Relaxed crystal structures

Pt2HfSn (P63/mmc), relaxed in r2SCAN:
{"group": "P6_3/mmc", "cell": {"a": 4.462, "c": 8.613}, "sites": [["Hf", "2c", "1/3", "2/3", 0.25], ["Pt", "4f", "1/3", "2/3", 0.5911], ["Sn", "2a", 0, 0, 0]]}

HfIrPtSn (P63/mmc), relaxed in r2SCAN:
{"group": "P6_3/mmc", "cell": {"a": 4.474, "c": 16.714}, "sites": [["Hf", "2a", 0, 0, 0], ["Hf", "2c", "1/3", "2/3", 0.25], ["Pt", "4f", "1/3", "2/3", 0.075], ["Sn", "4f", "2/3", "1/3", 0.125], ["Ir", "4e", 0, 0, 0.1674]]}

LuHfPt4Sn2 (P63/mmc), relaxed in r2SCAN:
{"group": "P6_3/mmc", "cell": {"a": 4.539, "c": 16.944}, "sites": [["Hf", "2a", 0, 0, 0], ["Lu", "2c", "1/3", "2/3", 0.25], ["Pt", "4f", "1/3", "2/3", 0.0712], ["Sn", "4f", "2/3", "1/3", 0.115], ["Pt", "4e", 0, 0, 0.1667]]}

Lu3Pt5Sn2 (P63/mmc), relaxed in r2SCAN:
{"group": "P6_3/mmc", "cell": {"a": 4.587, "c": 21.367}, "sites": [["Pt", "2a", 0, 0, 0], ["Lu", "4f", "1/3", "2/3", 0.0512], ["Pt", "4f", "2/3", "1/3", 0.1085], ["Sn", "4e", 0, 0, 0.1445], ["Pt", "4f", "1/3", "2/3", 0.1844], ["Lu", "2d", "2/3", "1/3", 0.25]]}
